Relaxed structures from a DFT study of an interstitial O2 molecule in amorphous In-Ga-Zn oxide (In:Ga:Zn = 10:1:1)

They can include metastable forms and reference structures, such as a clean host or a free molecule. Learned potentials proposed many of the starting structures, and made any amorphous part.

A periodic cell (Ga6In60O105Zn6), relaxed in r2SCAN:
177
Lattice="13.3636 0 0 0 13.3636 0 0 0 13.3636" pbc="T T T"
In 6.311 9.97 0.12
In 10.753 3.965 0.202
O 3.46 8.073 0.152
O 12.929 1.1 0.342
In 4.183 3.174 0.281
In 8.043 6.5 0.633
O 0.916 6.169 0.66
O 4.162 5.352 0.945
O 1.342 9.699 0.921
O 2.139 12.835 0.929
In 7.628 3.225 1.046
O 12.698 3.956 1.062
Zn 8.337 12.628 1.063
O 2.247 2.76 1.232
O 6.756 8.2 1.296
O 4.542 10.62 1.253
In 12.706 9.395 1.436
O 10.14 9.836 1.401
In 2.719 6.809 1.608
O 7.416 11.037 1.73
O 4.616 0.091 1.815
O 7.839 1.143 1.8
O 5.559 2.853 1.917
O 10.236 12.967 1.868
O 7.172 5.083 1.989
In 13.196 2.206 2.076
O 9.681 3.361 2.1
In 2.723 0.976 2.381
In 2.778 10.075 2.366
O 12.303 7.68 2.474
Zn 5.211 4.685 2.606
In 13.107 5.792 2.563
In 8.311 9.209 2.566
O 8.894 7.118 2.69
O 12.599 11.017 2.739
Zn 5.524 7.921 2.818
In 6.049 1.03 2.949
In 9.724 1.327 2.869
O 3.661 8.204 2.986
In 5.589 11.223 2.981
In 10.571 11.221 2.969
O 1.682 6.354 3.358
O 0.93 1.188 3.485
O 11.628 2.101 3.549
O 0.367 3.962 3.517
Zn 10.696 7.528 3.497
O 5.583 6.213 3.827
O 6.491 9.379 3.842
O 3.595 11.447 3.765
O 1.51 9.447 3.937
In 10.511 3.921 4.02
In 7.696 5.929 3.951
O 9.93 9.287 4.016
O 6.59 12.593 4.051
O 4.082 3.82 4.172
O 11.366 5.805 4.259
O 3.59 1.018 4.353
In 2.203 4.583 4.372
In 0.229 10.884 4.51
O 8.548 4.221 4.709
O 9.157 1.251 4.902
O 6.134 1.641 4.919
In 2.572 7.935 4.919
O 10.345 11.757 4.941
In 13.338 2.443 5.016
Ga 3.064 12.723 4.974
Ga 4.515 2.473 5.39
O 1.292 12.383 5.451
O 3.08 6.013 5.728
In 7.647 2.716 5.834
O 11.508 3.553 5.894
In 5.175 5.687 5.879
O 7.027 6.874 5.943
In 6.317 8.958 5.903
Ga 9.605 13.1 5.905
In 10.297 9.803 6.035
O 12.484 10.163 6.047
O 1.307 3.764 6.142
In 6.239 12.75 6.076
O 0.894 7.477 6.203
O 4.162 8.803 6.213
O 5.818 3.73 6.405
O 4.072 12.489 6.492
In 11.406 5.662 6.58
O 11.198 7.787 6.621
Ga 12.911 8.522 6.791
O 8.315 9.125 6.751
O 8.168 12.456 6.814
O 13.318 1.383 6.868
O 3.64 2.26 7.045
O 6.042 10.739 7.031
In 11.203 1.992 7.246
O 10.785 0.019 7.321
In 1.587 5.726 7.313
O 9.476 5.511 7.431
In 0.635 12.591 7.402
O 8.805 2.314 7.496
In 3.921 10.527 7.548
O 6.16 0.817 7.645
In 8.239 7.174 7.838
In 1.6 2.472 7.88
O 4.845 5.708 7.905
O 12.949 5.329 8.014
O 10.288 10.438 8.07
O 1.841 10.82 8.118
In 8.05 10.763 8.145
In 4.181 0.463 8.243
In 4.652 3.728 8.438
O 2.028 0.375 8.552
O 12.982 8.844 8.591
In 9.162 3.941 8.814
O 2.441 4.273 8.781
O 2.312 7.017 8.819
In 7.889 0.883 8.868
O 11.126 3.113 8.922
O 6.585 7.706 9.041
In 4.549 7.335 9.078
In 10.897 12.145 9.224
O 12.949 12.483 9.179
O 4.109 12.017 9.328
In 11.082 8.752 9.389
In 1.524 8.882 9.363
O 3.795 9.284 9.378
O 9.148 8.132 9.51
O 8.883 12.464 9.479
O 3.982 1.982 9.746
O 6.223 3.461 9.798
In 12.602 4.288 9.837
O 0.581 2.478 9.878
O 6.972 10.488 9.895
O 8.595 5.419 10.133
In 2.081 11.983 10.075
Zn 13.062 0.782 10.248
O 8.704 2.392 10.264
O 6.697 0.259 10.482
In 2.252 5.653 10.527
O 11.702 6.987 10.497
In 4.998 10.628 10.661
O 4.218 6.134 10.807
In 7.512 8.42 10.845
O 10.925 10.401 10.807
O 11.245 0.608 10.858
O 1.018 10.332 10.867
In 5.638 1.82 11.116
In 2.39 1.951 11.079
Ga 10.297 2.218 11.134
O 11.083 3.94 11.338
In 7.158 4.538 11.334
In 7.807 11.999 11.292
O 0.426 5.066 11.4
In 10.088 6.079 11.435
O 1.427 7.695 11.352
O 1.287 0.154 11.451
Zn 12.664 10.557 11.634
O 5.574 8.85 11.797
O 3.268 11.162 11.888
O 2.747 3.801 12.041
O 8.098 10.038 12.248
O 6.741 6.345 12.276
In 12.95 6.96 12.267
In 2.222 9.369 12.433
O 5.896 11.778 12.397
O 4.016 1.251 12.454
O 9.065 7.634 12.456
In 4.841 6.911 12.605
O 6.197 3.173 12.671
In 10.061 9.527 12.684
O 9.194 12.536 12.733
O 12.192 8.945 12.83
O 10.151 1.997 13.008
O 8.701 4.589 13.039
O 12.604 11.928 12.983
In 11.05 0.065 13.091
O 11.276 6 13.218
Ga 0.68 13.061 13.234
In 1.102 4.193 13.3
In 4.11 12.543 13.338

A periodic cell (Ga6In60O105Zn6), relaxed in r2SCAN:
177
Lattice="13.3636 0 0 0 13.3636 0 0 0 13.3636" pbc="T T T"
In 4.437 3.287 0.033
O 11.59 5.948 0.113
In 10.931 3.851 0.231
In 6.262 10.016 0.169
O 3.397 8.137 0.311
O 1.06 6.17 0.411
O 12.841 1.021 0.56
In 8.05 6.53 0.708
O 12.967 3.768 0.829
O 4.35 5.436 0.872
O 2.595 2.936 1.016
O 1.302 9.808 0.976
O 2.184 13.137 0.956
In 7.919 3.263 1.058
Zn 8.415 12.607 1.121
O 6.681 8.224 1.306
O 4.504 10.647 1.284
O 10.209 9.841 1.441
In 12.676 9.338 1.502
O 5.825 2.843 1.648
In 2.753 6.635 1.629
O 7.407 11.055 1.745
O 8.015 1.145 1.828
O 4.682 0.116 1.859
O 10.258 12.906 1.942
In 12.939 5.761 1.994
O 7.347 5.048 2.063
In 12.947 2.251 2.212
O 9.97 3.187 2.167
In 2.849 1.315 2.329
In 2.827 9.894 2.381
Zn 5.413 4.62 2.542
O 12.301 7.637 2.626
In 8.277 9.258 2.571
O 8.851 7.221 2.651
O 12.625 10.944 2.836
In 6.206 1.054 2.853
Zn 5.536 7.848 2.858
O 1.488 5.843 3.049
In 5.554 11.287 2.982
In 9.819 1.228 3.074
O 3.631 7.992 3.077
In 10.609 11.201 3.077
O 12.439 4.252 3.438
O 1.233 2.386 3.49
Zn 10.639 7.557 3.533
O 11.81 1.522 3.795
O 5.739 6.139 3.821
O 6.433 9.387 3.841
O 3.602 11.277 3.845
O 4.079 3.618 3.871
In 10.442 4.115 4.046
O 1.546 9.322 3.975
In 7.905 5.949 4.104
O 9.87 9.331 4.067
O 6.676 12.561 4.056
In 2.176 4.325 4.202
O 3.453 0.936 4.304
O 8.389 3.973 4.559
In 0.262 10.738 4.592
O 6.069 1.59 4.823
O 10.238 6.09 4.777
Ga 3.043 12.637 4.932
O 9.089 1.107 5.022
In 2.621 7.913 5.045
In 13.08 2.634 5.107
O 10.406 11.716 5.075
Ga 4.454 2.403 5.248
O 1.236 12.389 5.405
O 3.035 5.896 5.549
In 5.159 5.725 5.801
In 7.562 2.601 5.855
In 6.33 8.986 5.886
O 11.295 3.574 5.968
O 1.19 3.843 6.029
O 6.995 6.907 6.022
O 12.458 9.958 6.039
Ga 9.632 13.018 6.043
In 10.294 9.743 6.102
In 6.267 12.665 6.064
O 0.883 7.457 6.245
O 5.704 3.717 6.25
O 4.182 8.701 6.346
O 4.061 12.478 6.463
In 11.09 5.656 6.786
O 8.294 9.106 6.802
O 13.242 1.448 6.911
O 3.56 2.22 6.905
O 11.118 7.782 7.05
Ga 12.892 8.423 6.952
O 8.168 12.411 6.988
O 6.017 10.712 7.054
In 1.518 5.686 7.234
In 11.037 2.036 7.37
In 0.659 12.683 7.394
O 10.739 0.037 7.494
O 6.178 0.846 7.516
O 8.745 2.258 7.52
O 9.194 5.397 7.596
In 3.907 10.558 7.564
In 1.552 2.486 7.82
O 4.808 5.737 7.824
In 8.139 7.152 7.934
O 12.844 5.279 7.985
O 10.37 10.441 8.105
O 1.826 10.852 8.089
In 4.22 0.475 8.196
In 4.653 3.694 8.191
In 8.156 10.622 8.306
O 2.073 0.448 8.571
O 2.467 4.259 8.626
In 7.952 0.627 8.737
O 13.015 8.792 8.734
O 2.324 6.979 8.779
In 8.752 3.83 8.98
In 4.509 7.376 8.98
O 10.926 3.117 9.079
O 13.041 12.517 9.219
O 4.06 12.042 9.321
In 10.98 12.103 9.334
O 6.447 3.644 9.36
O 6.57 7.227 9.405
In 11.029 8.655 9.394
In 1.575 8.875 9.417
O 3.807 9.297 9.373
O 8.977 8.378 9.467
O 4.208 2.081 9.627
O 8.94 12.312 9.601
O 0.608 2.523 9.84
In 12.539 4.279 9.832
O 6.902 10.414 9.943
In 2.021 12.027 10.082
O 6.62 0.158 10.323
Zn 13.096 0.853 10.278
O 8.607 2.121 10.296
O 8.556 5.372 10.335
In 2.358 5.576 10.424
O 11.568 6.904 10.579
In 4.959 10.716 10.701
In 6.508 5.215 10.775
O 4.368 6.131 10.816
O 10.968 10.332 10.842
O 11.285 0.61 10.879
In 6.009 1.985 10.902
O 1.051 10.349 10.894
In 2.595 1.917 10.958
In 7.49 8.407 11.006
Ga 10.267 2.208 11.082
O 0.486 5.101 11.263
O 1.555 7.737 11.331
In 7.781 11.993 11.348
O 11.12 3.922 11.431
O 1.333 0.264 11.481
In 10.052 5.919 11.661
Zn 12.698 10.525 11.684
O 2.875 3.845 11.785
O 5.461 8.952 11.851
O 3.246 11.265 11.941
O 6.179 3.57 12.23
In 13.037 6.964 12.16
O 4.241 1.306 12.301
O 6.772 6.583 12.326
O 8.085 10.015 12.323
O 5.905 11.83 12.44
In 2.22 9.434 12.506
O 9.19 7.625 12.553
In 4.819 7.058 12.701
In 10.092 9.539 12.724
O 9.225 12.473 12.765
O 12.26 8.91 12.864
O 12.667 11.99 12.918
O 10.098 1.981 12.979
In 11.046 0.06 13.119
In 1.3 4.157 13.124
O 8.993 4.722 13.276
In 4.131 12.697 13.328
Ga 0.697 13.151 13.274

A periodic cell (Ga6In60O107Zn6, net moment 2 μB), relaxed in r2SCAN:
179
Lattice="13.3636 0 0 0 13.3636 0 0 0 13.3636" pbc="T T T"
In 4.398 3.347 0.033
O 11.619 6.048 0.081
In 10.979 3.953 0.224
In 6.275 10.011 0.18
O 3.393 8.149 0.297
O 1.069 6.259 0.4
O 12.793 1.179 0.5
In 8.044 3.093 0.58
In 7.929 6.378 0.725
O 2.272 0.023 0.801
O 12.978 3.88 0.836
O 4.34 5.446 0.804
O 2.45 3.011 0.905
O 1.315 9.848 1.028
Zn 8.374 12.602 1.132
O 6.681 8.162 1.284
O 4.515 10.535 1.295
In 12.702 9.317 1.526
O 10.128 9.796 1.456
In 2.787 6.636 1.618
O 7.176 4.631 1.707
O 7.949 1.212 1.763
O 7.416 11.025 1.755
O 4.811 13.225 1.872
O 4.991 2.602 1.971
In 12.983 5.806 1.994
O 10.223 12.927 1.956
O 10.08 3.227 2.116
In 13.025 2.359 2.208
In 3.056 1.496 2.262
In 2.871 9.855 2.422
In 8.237 9.16 2.547
Zn 5.457 4.476 2.578
O 12.285 7.635 2.647
O 8.772 7.059 2.659
In 6.194 1.025 2.862
Zn 5.559 7.782 2.869
O 12.503 10.79 2.947
In 5.553 11.319 2.948
O 1.26 12.578 2.87
O 0.183 13.143 2.875
In 9.814 1.305 3.015
O 1.522 5.872 3.038
O 3.66 7.947 3.123
In 10.504 11.166 3.063
O 1.306 2.476 3.505
O 12.499 4.337 3.486
Zn 10.603 7.537 3.487
O 11.809 1.648 3.766
O 5.9 6.049 3.764
O 6.422 9.339 3.839
O 3.643 11.242 3.905
In 10.482 4.134 4.005
O 1.558 9.324 3.996
O 9.785 9.254 4.071
O 6.713 12.548 4.069
O 4.153 3.875 4.246
O 3.503 0.962 4.272
In 2.156 4.386 4.253
In 7.999 6.025 4.374
O 8.421 3.998 4.511
In 0.248 10.7 4.651
O 6.098 1.599 4.829
O 10.242 6.109 4.801
Ga 3.049 12.655 4.912
O 9.111 1.123 4.976
In 13.088 2.682 5.11
In 2.622 7.95 5.097
O 10.319 11.672 5.057
Ga 4.486 2.38 5.309
O 1.265 12.33 5.485
O 3 5.968 5.601
In 5.114 5.566 5.695
In 7.622 2.615 5.816
In 6.299 8.997 5.888
O 11.287 3.599 5.97
Ga 9.621 13.028 6.008
O 1.172 3.881 6.072
O 6.935 6.908 6.059
In 10.252 9.719 6.09
O 12.407 9.96 6.078
In 6.259 12.688 6.058
O 0.833 7.484 6.239
O 5.821 3.665 6.375
O 4.171 8.702 6.466
O 4.051 12.519 6.467
In 11.081 5.656 6.801
O 8.262 9.103 6.809
O 13.25 1.474 6.907
O 3.558 2.233 6.934
Ga 12.852 8.425 6.985
O 8.165 12.45 6.987
O 11.079 7.781 7.09
O 6.014 10.736 7.051
In 1.486 5.728 7.244
O 10.763 0.036 7.437
In 11.045 2.043 7.36
In 0.659 12.716 7.429
O 6.165 0.842 7.533
O 8.761 2.256 7.511
O 9.135 5.394 7.509
In 3.901 10.619 7.592
In 1.552 2.52 7.827
O 4.833 5.733 7.76
In 8.149 7.174 7.946
O 12.826 5.327 8.002
O 10.329 10.446 8.092
In 4.216 0.498 8.215
In 4.656 3.714 8.223
O 1.819 10.891 8.151
In 8.125 10.66 8.281
O 2.068 0.48 8.601
O 2.467 4.302 8.624
In 7.937 0.65 8.732
O 2.3 7.046 8.748
In 4.474 7.442 8.795
O 13.003 8.835 8.753
In 8.752 3.849 8.946
O 10.918 3.161 9.054
O 12.992 12.578 9.229
O 4.073 12.072 9.341
In 10.966 12.097 9.288
O 6.539 7.3 9.361
In 11.018 8.706 9.407
In 1.565 8.946 9.438
O 3.809 9.333 9.386
O 6.409 3.675 9.474
O 8.976 8.388 9.481
O 4.217 2.105 9.638
O 8.951 12.352 9.596
O 0.593 2.574 9.829
In 12.543 4.303 9.828
O 6.913 10.442 9.94
In 2.039 12.065 10.12
O 8.577 5.447 10.241
O 6.628 0.176 10.33
Zn 13.069 0.909 10.278
O 8.596 2.169 10.278
In 2.376 5.641 10.386
In 6.499 5.405 10.589
O 11.565 6.97 10.583
O 4.374 6.209 10.724
In 4.968 10.718 10.707
In 6.005 1.989 10.947
O 1.025 10.413 10.936
O 10.967 10.382 10.855
O 11.283 0.718 10.962
In 2.594 1.981 10.957
In 7.505 8.463 11.015
Ga 10.245 2.284 11.075
O 0.499 5.171 11.229
O 1.558 7.8 11.326
In 7.791 12.027 11.348
O 1.319 0.336 11.44
O 11.154 3.943 11.431
In 10.037 6.002 11.637
O 2.919 3.922 11.732
Zn 12.675 10.637 11.735
O 5.505 8.957 11.854
O 3.255 11.286 11.943
In 13.046 7.037 12.148
O 4.234 1.352 12.284
O 6.727 6.514 12.296
O 8.107 10.087 12.327
O 5.91 11.827 12.433
O 6.358 3.304 12.509
O 9.095 7.656 12.536
In 2.207 9.482 12.54
In 4.789 7.072 12.646
In 10.085 9.51 12.736
O 9.184 12.605 12.776
O 12.255 8.986 12.884
O 9.914 2.109 12.986
O 12.686 12.108 12.964
In 11.013 0.147 13.13
In 1.287 4.259 13.059
O 9.086 4.827 13.185
Ga 0.699 13.325 13.233
In 4.165 12.736 13.291

A periodic cell (Ga6In60O107Zn6, net moment 2 μB), relaxed in HSE06:
179
Lattice="13.3636 0 0 0 13.3636 0 0 0 13.3636" pbc="T T T"
In 4.39 3.334 0.042
O 11.62 6.05 0.059
In 10.972 3.97 0.215
In 6.3 10.013 0.179
O 3.389 8.117 0.252
O 1.064 6.255 0.39
O 12.793 1.171 0.545
In 8.044 3.09 0.589
In 7.909 6.364 0.734
O 2.286 0.038 0.807
O 12.969 3.883 0.805
O 4.329 5.431 0.799
O 2.438 3.009 0.873
O 1.341 9.816 1.044
Zn 8.383 12.609 1.142
O 6.698 8.158 1.285
O 4.548 10.466 1.317
In 12.736 9.298 1.539
O 10.089 9.797 1.465
In 2.79 6.631 1.596
O 7.167 4.617 1.708
O 7.943 1.228 1.792
O 7.421 11.022 1.763
O 4.872 13.187 1.828
O 4.941 2.583 1.985
In 12.992 5.803 1.979
O 10.219 12.921 1.985
O 10.099 3.228 2.127
In 12.993 2.404 2.213
In 3.017 1.519 2.26
In 2.892 9.841 2.433
Zn 5.448 4.471 2.581
O 12.278 7.617 2.622
In 8.234 9.152 2.555
O 8.756 7.049 2.67
In 6.173 1.025 2.857
Zn 5.563 7.781 2.876
In 5.558 11.324 2.93
O 1.179 12.545 2.862
O 0.151 13.146 2.935
In 9.815 1.309 3.016
O 1.534 5.845 3.001
O 12.498 10.745 2.968
O 3.653 7.929 3.108
In 10.509 11.149 3.064
O 1.292 2.498 3.489
O 12.492 4.348 3.457
Zn 10.599 7.532 3.488
O 11.804 1.677 3.773
O 5.901 6.041 3.784
O 6.431 9.33 3.848
O 3.639 11.259 3.87
In 10.489 4.138 4.007
O 1.583 9.326 4.011
O 9.783 9.245 4.076
O 6.651 12.559 4.093
O 3.486 0.951 4.254
O 4.133 3.879 4.262
In 2.151 4.403 4.259
In 7.998 6.027 4.383
O 8.435 4.015 4.534
In 0.252 10.665 4.665
O 6.093 1.644 4.801
O 10.249 6.1 4.803
Ga 3.052 12.642 4.908
O 9.105 1.125 4.965
In 13.096 2.683 5.109
In 2.636 7.956 5.106
O 10.286 11.656 5.051
Ga 4.473 2.376 5.3
O 1.269 12.295 5.495
O 3.001 5.981 5.604
In 5.111 5.562 5.706
In 7.615 2.623 5.802
In 6.3 8.996 5.887
O 11.302 3.604 5.96
Ga 9.604 13.027 5.991
O 1.169 3.893 6.061
O 6.94 6.914 6.063
In 10.248 9.711 6.088
O 12.4 9.95 6.08
In 6.249 12.661 6.079
O 0.852 7.504 6.261
O 5.815 3.67 6.387
O 4.169 8.734 6.435
O 4.042 12.499 6.47
In 11.084 5.657 6.804
O 8.255 9.111 6.817
O 13.271 1.479 6.891
O 3.558 2.223 6.928
Ga 12.848 8.421 6.994
O 8.159 12.451 6.985
O 11.085 7.778 7.077
O 6.012 10.724 7.057
In 1.484 5.738 7.245
In 11.043 2.049 7.335
O 10.741 0.059 7.412
In 0.686 12.708 7.434
O 6.154 0.808 7.539
O 8.738 2.275 7.502
O 9.152 5.421 7.532
In 3.905 10.607 7.605
In 1.56 2.517 7.811
O 4.823 5.737 7.766
In 8.151 7.19 7.938
O 12.83 5.342 8.004
O 10.311 10.439 8.086
In 4.209 0.488 8.209
In 4.661 3.71 8.221
O 1.835 10.892 8.182
In 8.116 10.679 8.267
O 2.072 0.466 8.6
O 2.47 4.299 8.601
In 7.939 0.67 8.734
O 2.293 7.043 8.773
In 4.469 7.423 8.833
O 12.998 8.84 8.757
In 8.807 3.857 8.943
O 10.946 3.193 8.998
In 10.954 12.085 9.245
O 12.953 12.593 9.183
O 6.548 7.303 9.363
In 11.019 8.717 9.422
O 3.822 9.321 9.387
O 4.092 12.066 9.351
O 6.367 3.68 9.519
O 8.989 8.365 9.479
In 1.551 8.946 9.458
O 4.2 2.092 9.622
O 8.957 12.37 9.587
O 0.606 2.57 9.808
In 12.558 4.287 9.816
O 6.933 10.455 9.936
In 2.078 12.057 10.134
O 8.64 2.186 10.245
Zn 13.079 0.896 10.267
O 8.587 5.422 10.253
O 6.67 0.213 10.352
In 2.381 5.604 10.365
In 6.518 5.434 10.56
O 11.546 7.007 10.613
O 4.359 6.212 10.723
In 4.988 10.703 10.712
In 2.588 1.981 10.944
O 1.035 10.438 10.943
O 10.972 10.38 10.856
O 11.309 0.76 11
In 5.971 1.994 10.951
In 7.532 8.495 11.002
Ga 10.245 2.289 11.105
O 0.505 5.177 11.21
O 1.517 7.838 11.339
In 7.81 12.046 11.35
O 1.333 0.336 11.434
O 11.149 3.951 11.41
In 10.029 6.011 11.642
O 2.904 3.911 11.721
Zn 12.674 10.652 11.745
O 5.555 8.946 11.852
O 3.277 11.27 11.953
In 13.038 7.041 12.141
O 4.215 1.348 12.262
O 6.71 6.455 12.312
O 8.133 10.11 12.321
O 5.913 11.815 12.419
O 9.069 7.661 12.52
In 2.206 9.484 12.546
O 6.351 3.213 12.568
In 4.802 7.064 12.634
In 10.089 9.488 12.752
O 9.18 12.658 12.78
O 12.246 9.003 12.914
O 9.914 2.132 13.003
In 1.285 4.271 13.049
O 12.698 12.137 12.959
In 11.025 0.159 13.131
O 9.087 4.838 13.201
Ga 0.709 13.352 13.239
In 4.175 12.756 13.271

A periodic cell (Ga6In60O105Zn6), relaxed in HSE06:
177
Lattice="13.3636 0 0 0 13.3636 0 0 0 13.3636" pbc="T T T"
In 4.438 3.275 0.035
O 11.6 5.932 0.094
In 10.938 3.852 0.21
In 6.283 10.022 0.172
O 3.396 8.122 0.282
O 1.059 6.162 0.401
O 12.838 1.006 0.588
In 8.04 6.522 0.712
O 12.969 3.754 0.801
O 4.342 5.441 0.87
O 2.184 13.142 0.935
O 2.604 2.932 1
O 1.322 9.794 0.993
Zn 8.424 12.609 1.139
In 7.959 3.277 1.159
O 6.699 8.233 1.314
O 4.533 10.638 1.303
O 10.175 9.839 1.448
In 12.706 9.318 1.515
O 5.852 2.86 1.632
In 2.753 6.639 1.612
O 4.664 0.18 1.812
O 7.411 11.05 1.767
O 8.019 1.153 1.874
In 12.947 5.752 1.977
O 10.256 12.89 1.97
O 7.345 5.067 2.086
In 12.948 2.265 2.208
O 9.975 3.178 2.188
In 2.838 1.313 2.313
In 2.843 9.899 2.389
Zn 5.402 4.628 2.539
O 12.297 7.618 2.604
In 8.287 9.245 2.57
O 8.844 7.211 2.67
In 6.187 1.051 2.842
Zn 5.538 7.845 2.862
O 12.617 10.901 2.855
O 1.498 5.82 3.013
In 5.576 11.237 3.006
In 9.838 1.216 3.087
O 3.625 7.992 3.062
In 10.611 11.181 3.083
O 12.432 4.254 3.402
O 1.231 2.397 3.476
Zn 10.642 7.554 3.543
O 11.824 1.536 3.788
O 5.744 6.142 3.841
O 3.609 11.294 3.82
O 4.067 3.638 3.885
O 6.447 9.374 3.861
O 1.57 9.337 3.99
In 10.458 4.126 4.051
In 7.897 5.954 4.111
O 9.867 9.325 4.078
O 6.597 12.578 4.077
In 2.173 4.339 4.201
O 3.447 0.935 4.289
O 8.41 4.001 4.573
In 0.266 10.724 4.603
O 6.079 1.643 4.787
O 10.27 6.083 4.791
Ga 3.05 12.636 4.924
O 9.1 1.109 5.021
In 13.093 2.628 5.102
In 2.63 7.926 5.052
O 10.376 11.702 5.075
Ga 4.454 2.407 5.236
O 1.245 12.361 5.417
O 3.032 5.916 5.544
In 7.567 2.617 5.831
In 5.153 5.725 5.809
In 6.33 8.98 5.9
O 11.311 3.573 5.955
O 1.189 3.855 6.014
O 6.984 6.913 6.04
O 12.451 9.946 6.03
Ga 9.619 13.015 6.04
In 10.289 9.738 6.11
In 6.256 12.636 6.088
O 5.704 3.727 6.253
O 0.899 7.476 6.266
O 4.178 8.733 6.322
O 4.05 12.462 6.465
In 11.086 5.66 6.8
O 8.286 9.108 6.824
O 13.261 1.453 6.894
O 3.566 2.217 6.896
Ga 12.889 8.424 6.962
O 8.16 12.406 6.986
O 11.123 7.784 7.052
O 6.009 10.7 7.059
In 1.514 5.696 7.232
In 11.025 2.047 7.347
In 0.686 12.677 7.398
O 10.714 0.063 7.484
O 6.163 0.808 7.522
O 8.718 2.274 7.508
O 9.201 5.422 7.624
In 3.904 10.547 7.576
In 1.561 2.483 7.802
O 4.779 5.741 7.823
In 8.131 7.16 7.947
O 12.843 5.292 7.984
O 10.354 10.441 8.109
O 1.84 10.858 8.115
In 4.208 0.465 8.185
In 4.661 3.693 8.178
In 8.15 10.638 8.304
O 2.076 0.442 8.568
O 2.461 4.255 8.6
In 7.949 0.645 8.739
O 13.01 8.799 8.741
O 2.31 6.97 8.806
O 10.94 3.151 9.028
In 8.764 3.833 8.978
In 4.502 7.356 9.011
O 13.009 12.519 9.174
O 4.073 12.037 9.331
In 10.965 12.109 9.311
O 6.436 3.647 9.353
O 6.565 7.221 9.416
In 11.024 8.668 9.407
In 1.561 8.866 9.444
O 3.811 9.281 9.373
O 8.982 8.35 9.484
O 4.187 2.076 9.604
O 8.936 12.323 9.594
O 0.613 2.517 9.815
In 12.552 4.257 9.815
O 6.914 10.423 9.946
In 2.05 12.012 10.087
O 6.652 0.19 10.344
Zn 13.104 0.837 10.251
O 8.645 2.127 10.264
O 8.553 5.338 10.363
In 2.357 5.533 10.402
O 11.546 6.944 10.612
In 4.971 10.701 10.705
In 6.51 5.203 10.78
O 4.345 6.127 10.823
O 11.294 0.62 10.874
In 2.59 1.908 10.947
In 5.96 1.987 10.884
O 10.963 10.324 10.854
O 1.056 10.368 10.9
In 7.493 8.412 11.007
Ga 10.272 2.203 11.091
O 0.486 5.108 11.238
O 11.116 3.925 11.405
O 1.519 7.771 11.35
In 7.79 12.002 11.35
O 1.341 0.257 11.462
In 10.047 5.917 11.661
Zn 12.693 10.529 11.692
O 2.842 3.824 11.773
O 5.491 8.951 11.858
O 3.265 11.245 11.946
O 6.098 3.58 12.172
In 13.032 6.963 12.152
O 4.227 1.299 12.278
O 6.764 6.571 12.33
O 8.107 10.016 12.32
O 5.91 11.82 12.435
In 2.214 9.438 12.514
O 9.182 7.604 12.573
In 4.821 7.054 12.688
In 10.098 9.5 12.737
O 9.202 12.531 12.768
O 12.258 8.918 12.892
O 12.665 12.012 12.904
O 10.14 1.985 12.98
In 11.049 0.062 13.111
In 1.302 4.163 13.12
O 8.992 4.706 13.313
In 4.138 12.702 13.316
Ga 0.694 13.165 13.264
